Relaxed structures: Cmc21 MoP2(111) on Cmc21 WP2(111)

1 cell of MoP2(111) on 1 of WP2(111), with [1-10] along [1-10]; the film is strained by −0.1% and −0.4% in the plane and +0.2% along its normal. The learned potential PET-MAD placed the film on the substrate, for up to three pairs of terminations. DFT then relaxed up to 6 Å on each side of the interface, with the rest of the substrate held and the rest of the film rigid, and the same atoms of each slab alone.

The interface (10 Mo, 40 P and 10 W atoms), relaxed in r2SCAN+rVV10:
60
Lattice="5.7933 0 0 0.8681 5.8334 0 0 0 38.4" pbc="T T F"
P 1.507 3.591 6.89
P 0.135 0.862 7.083
P 2.982 1.994 7.179
W 3.012 5.477 7.26
W 5.137 3.038 7.91
P 5.291 5.47 8.071
P 2.335 5.185 9.442
W 3.096 1.232 9.621
P 0.88 2.396 9.648
P 3.748 3.61 9.88
W 5.935 4.634 10.447
P 5.256 1.25 10.807
P 2.339 0.892 11.982
W 3.925 2.795 12.219
P 1.718 3.965 12.238
P 4.614 5.174 12.464
W 0.132 0.378 13.034
P 6.106 2.83 13.408
P 3.201 2.489 14.584
W 4.796 4.387 14.826
P 2.588 5.558 14.842
P 4.612 0.933 15.072
W 0.996 1.969 15.641
P 1.179 4.423 16.013
P 4.071 4.078 17.193
W 4.792 0.148 17.429
P 2.583 1.315 17.448
P 5.48 2.52 17.676
W 1.862 3.563 18.243
P 1.172 0.175 18.616
P 4.934 5.661 19.794
Mo 5.654 1.731 20.026
P 3.444 2.897 20.051
P 6.346 4.103 20.276
Mo 2.726 5.143 20.841
P 2.032 1.757 21.218
P 4.924 1.4 22.391
Mo 0.716 3.306 22.62
P 4.303 4.472 22.647
P 1.409 5.679 22.875
Mo 2.713 0.887 23.434
P 2.89 3.333 23.812
P 5.779 2.975 24.983
P 4.285 0.213 25.243
Mo 1.57 4.886 25.218
P 1.394 1.424 25.466
Mo 3.568 2.463 26.034
P 3.743 4.912 26.406
P 0.841 4.585 27.596
Mo 1.566 0.636 27.804
P 5.181 1.834 27.818
P 2.245 3.023 28.077
Mo 4.436 4.045 28.608
P 3.762 0.664 28.937
P 0.869 0.312 30.276
Mo 2.423 2.256 30.315
P 6.017 3.44 30.663
P 3.148 4.52 30.721
Mo 5.246 5.74 31.002
P 4.497 2.141 31.568

The slab of Cmc21 WP2(111) alone (20 P and 10 W atoms), relaxed in r2SCAN+rVV10:
30
Lattice="5.7933 0 0 0.8681 5.8334 0 0 0 25.6" pbc="T T F"
P 1.507 3.591 6.904
P 0.135 0.862 7.098
P 2.982 1.994 7.194
W 3.012 5.477 7.274
W 5.137 3.038 7.924
P 5.291 5.47 8.086
P 2.335 5.185 9.457
W 3.096 1.232 9.636
P 0.88 2.396 9.663
P 3.748 3.61 9.894
W 5.935 4.634 10.461
P 5.256 1.25 10.822
P 2.339 0.892 11.997
W 3.925 2.795 12.234
P 1.718 3.965 12.252
P 4.614 5.174 12.479
W 0.132 0.378 13.049
P 6.11 2.82 13.423
P 3.201 2.493 14.609
W 4.806 4.374 14.825
P 2.623 5.596 14.837
P 4.608 0.937 15.102
W 0.986 1.957 15.654
P 1.214 4.423 15.948
P 4.076 4.064 17.277
W 4.826 0.17 17.385
P 2.59 1.372 17.786
P 5.503 2.475 17.751
W 1.799 3.679 18.023
P 1.021 0.059 18.701

The strained slab of Cmc21 MoP2(111) alone (10 Mo and 20 P atoms), relaxed in r2SCAN+rVV10:
30
Lattice="5.7933 0 0 0.8681 5.8334 0 0 0 25.6" pbc="T T F"
P 4.908 5.652 6.919
Mo 5.54 1.735 7.244
P 3.564 2.927 7.233
P 6.362 4.058 7.235
Mo 2.765 5.127 7.938
P 1.987 1.696 8.115
P 4.911 1.43 9.479
Mo 0.741 3.334 9.669
P 4.312 4.492 9.706
P 1.394 5.687 9.926
Mo 2.695 0.899 10.495
P 2.89 3.329 10.856
P 5.774 2.973 12.036
P 4.281 0.211 12.295
Mo 1.565 4.884 12.271
P 1.39 1.422 12.518
Mo 3.564 2.461 13.086
P 3.739 4.91 13.459
P 0.837 4.583 14.649
Mo 1.562 0.634 14.856
P 5.177 1.832 14.871
P 2.241 3.021 15.129
Mo 4.432 4.043 15.66
P 3.757 0.662 15.989
P 0.865 0.31 17.328
Mo 2.419 2.254 17.367
P 6.013 3.438 17.715
P 3.144 4.518 17.773
Mo 5.242 5.738 18.054
P 4.493 2.139 18.62
